Relaxed structures: I41/amd ThSiO4(110) on Pnnm InS(101)

2 cells of ThSiO4(110) on 1 of InS(101), with [1-1-1] along [10-1]; the film is strained by +3.9% and −3.5% in the plane and −1.0% along its normal. The learned potential PET-MAD placed the film on the substrate, for up to three pairs of terminations. DFT then relaxed up to 6 Å on each side of the interface, with the rest of the substrate held and the rest of the film rigid, and the same atoms of each slab alone.

The interface (32 In, 64 O, 32 S, 16 Si and 16 Th atoms), relaxed in r2SCAN+rVV10:
160
Lattice="5.9813 0 0 0 10.6999 0 0 0 56" pbc="T T F"
S 3.587 1.556 7.011
S 0.596 3.794 6.969
S 0.738 7.026 7.08
S 3.728 9.033 7.083
In 3.274 6.56 7.218
In 0.283 9.495 7.212
In 1.133 1.46 7.38
In 4.133 3.897 7.377
In 0.435 6.563 9.609
In 3.429 9.486 9.616
S 0.762 1.569 9.976
S 3.756 3.79 9.977
S 3.869 7.008 9.984
S 0.878 9.044 9.982
In 4.206 1.359 10.267
In 1.222 3.999 10.279
In 3.679 6.625 12.542
In 0.689 9.425 12.542
S 4.036 1.636 12.856
S 1.046 3.714 12.856
S 1.173 6.986 12.968
S 4.163 9.064 12.968
In 1.529 1.275 13.283
In 4.52 4.075 13.283
In 1.065 6.625 15.509
In 4.056 9.425 15.509
S 1.422 1.636 15.823
S 4.413 3.714 15.823
S 4.54 6.986 15.935
S 1.549 9.064 15.935
In 4.896 1.275 16.25
In 1.906 4.075 16.25
In 4.432 6.625 18.476
In 1.442 9.425 18.476
S 4.789 1.636 18.79
S 1.798 3.714 18.79
S 1.925 6.986 18.902
S 4.916 9.064 18.902
In 2.282 1.275 19.216
In 5.273 4.075 19.216
In 1.818 6.625 21.443
In 4.809 9.425 21.443
S 2.175 1.636 21.757
S 5.165 3.714 21.757
S 5.292 6.986 21.869
S 2.301 9.064 21.869
In 5.649 1.275 22.183
In 2.658 4.075 22.183
In 5.149 6.659 24.399
In 2.124 9.385 24.436
S 5.567 1.674 24.726
S 2.532 3.638 24.724
S 2.634 6.963 24.751
S 5.637 9.026 24.937
In 3.107 1.176 25.161
In 0.038 4.133 25.197
In 2.552 6.772 27.346
In 0.419 1.167 27.627
In 3.21 4.132 27.572
In 5.437 9.256 27.636
S 2.943 1.651 27.689
S 5.818 3.652 27.762
S 2.945 9.145 27.926
S 0.205 6.936 28.219
O 2.981 4.036 29.835
O 3.294 6.715 29.808
O 0.329 1.403 29.867
O 5.864 9.445 29.925
Th 1.648 8.076 30.622
Si 3.136 5.403 30.713
Si 0.156 0.072 30.782
Th 4.665 2.757 30.779
O 4.455 4.989 31.604
O 1.825 5.795 31.606
O 1.503 10.363 31.597
O 4.862 0.542 31.691
O 2.948 2.327 32.312
O 0.373 3.173 32.312
O 5.948 7.659 32.302
O 3.363 8.524 32.283
Th 3.144 0.046 33.218
Si 1.661 2.746 33.222
Th 0.168 5.442 33.21
Si 4.647 8.091 33.185
O 1.37 1.407 34.104
O 1.937 4.08 34.114
O 4.354 6.758 34.089
O 4.933 9.42 34.097
O 4.367 1.4 34.805
O 4.923 4.082 34.797
O 1.377 6.753 34.804
O 1.934 9.433 34.804
Th 0.159 0.066 35.713
Si 4.648 2.743 35.684
Th 3.15 5.416 35.713
Si 1.657 8.093 35.684
O 5.927 2.313 36.594
O 3.367 3.171 36.595
O 2.936 7.663 36.594
O 0.376 8.521 36.595
O 1.87 0.497 37.31
O 1.439 4.989 37.308
O 4.861 5.846 37.31
O 4.429 10.339 37.308
Si 3.15 0.068 38.22
Th 1.655 2.745 38.191
Si 0.159 5.418 38.22
Th 4.646 8.095 38.191
O 3.433 1.404 39.107
O 5.858 4.082 39.109
O 0.443 6.754 39.107
O 2.868 9.432 39.109
O 0.443 1.406 39.787
O 2.869 4.083 39.781
O 3.433 6.756 39.787
O 5.859 9.433 39.781
Si 0.162 0.068 40.673
Th 4.645 2.741 40.702
Si 3.152 5.418 40.673
Th 1.654 8.091 40.702
O 4.862 0.496 41.583
O 4.432 4.988 41.583
O 1.872 5.846 41.583
O 1.441 10.338 41.583
O 2.934 2.314 42.297
O 0.374 3.171 42.298
O 5.925 7.664 42.297
O 3.365 8.521 42.298
Th 3.15 0.07 43.18
Si 1.655 2.743 43.209
Th 0.16 5.42 43.18
Si 4.645 8.093 43.209
O 1.383 1.405 44.095
O 1.924 4.079 44.097
O 4.374 6.755 44.095
O 4.915 9.429 44.097
O 4.376 1.407 44.745
O 4.913 4.081 44.741
O 1.386 6.757 44.745
O 1.922 9.431 44.741
Si 4.649 2.744 45.623
Si 1.659 8.094 45.623
Th 0.16 0.068 45.687
Th 3.151 5.418 45.687
O 5.949 2.342 46.523
O 3.354 3.15 46.528
O 2.959 7.692 46.523
O 0.363 8.5 46.528
O 1.813 0.385 47.32
O 1.5 5.102 47.325
O 4.804 5.735 47.32
O 4.491 10.452 47.325
Th 1.659 2.741 48.051
Th 4.649 8.091 48.051
Si 3.15 0.065 48.276
Si 0.159 5.415 48.276
O 3.154 1.465 49.09
O 0.149 4.015 49.089
O 0.163 6.815 49.09
O 3.14 9.365 49.089

The strained slab of I41/amd ThSiO4(110) alone (64 O, 16 Si and 16 Th atoms), relaxed in r2SCAN+rVV10:
96
Lattice="5.9813 0 0 0 10.6999 0 0 0 33.6" pbc="T T F"
O 0.199 1.458 7.131
O 3.119 4.025 7.135
O 3.19 6.808 7.131
O 0.128 9.375 7.135
Si 0.166 0.068 7.958
Si 3.156 5.418 7.958
Th 4.652 2.743 8.15
Th 1.661 8.093 8.151
O 4.812 0.392 8.904
O 4.496 5.096 8.899
O 1.821 5.742 8.904
O 1.505 10.446 8.899
O 2.96 2.335 9.7
O 0.363 3.152 9.699
O 5.951 7.685 9.7
O 3.354 8.502 9.699
Th 3.156 0.068 10.551
Si 1.661 2.742 10.6
Th 0.166 5.418 10.551
Si 4.652 8.092 10.6
O 1.387 1.402 11.48
O 1.934 4.082 11.482
O 4.378 6.752 11.48
O 4.924 9.432 11.482
O 4.379 1.405 12.146
O 4.926 4.081 12.146
O 1.389 6.755 12.146
O 1.935 9.431 12.146
Si 4.653 2.743 13.038
Si 1.663 8.093 13.038
Th 0.165 0.067 13.067
Th 3.155 5.417 13.067
O 5.933 2.313 13.948
O 3.373 3.171 13.949
O 2.942 7.664 13.948
O 0.382 8.521 13.949
O 1.875 0.497 14.664
O 1.444 4.989 14.662
O 4.866 5.847 14.664
O 4.435 10.339 14.662
Th 1.66 2.745 15.545
Th 4.651 8.095 15.545
Si 3.156 0.068 15.574
Si 0.165 5.418 15.574
O 3.439 1.404 16.462
O 5.864 4.082 16.463
O 0.448 6.754 16.462
O 2.873 9.432 16.463
O 0.449 1.406 17.141
O 2.874 4.083 17.135
O 3.439 6.756 17.141
O 5.865 9.433 17.135
Si 0.167 0.068 18.027
Si 3.158 5.418 18.027
Th 4.651 2.741 18.056
Th 1.66 8.091 18.056
O 4.868 0.496 18.938
O 4.437 4.989 18.937
O 1.877 5.846 18.938
O 1.447 10.338 18.937
O 2.94 2.314 19.651
O 0.38 3.172 19.653
O 5.931 7.664 19.651
O 3.371 8.522 19.653
Th 3.156 0.07 20.534
Th 0.165 5.42 20.534
Si 1.66 2.743 20.563
Si 4.651 8.093 20.563
O 1.389 1.405 21.449
O 4.38 6.755 21.449
O 1.93 4.079 21.452
O 4.92 9.429 21.452
O 4.382 1.407 22.099
O 4.919 4.081 22.095
O 1.391 6.757 22.099
O 1.928 9.431 22.095
Th 0.166 0.068 23.041
Si 4.655 2.745 22.978
Th 3.156 5.418 23.041
Si 1.664 8.094 22.978
O 5.955 2.342 23.878
O 3.36 3.151 23.882
O 2.964 7.692 23.878
O 0.369 8.5 23.882
O 1.819 0.385 24.674
O 1.506 5.102 24.68
O 4.809 5.735 24.674
O 4.496 10.452 24.68
Th 1.664 2.742 25.405
Th 4.655 8.091 25.405
Si 3.155 0.065 25.631
Si 0.165 5.415 25.631
O 3.159 1.465 26.444
O 0.155 4.015 26.443
O 0.169 6.815 26.444
O 3.145 9.365 26.443
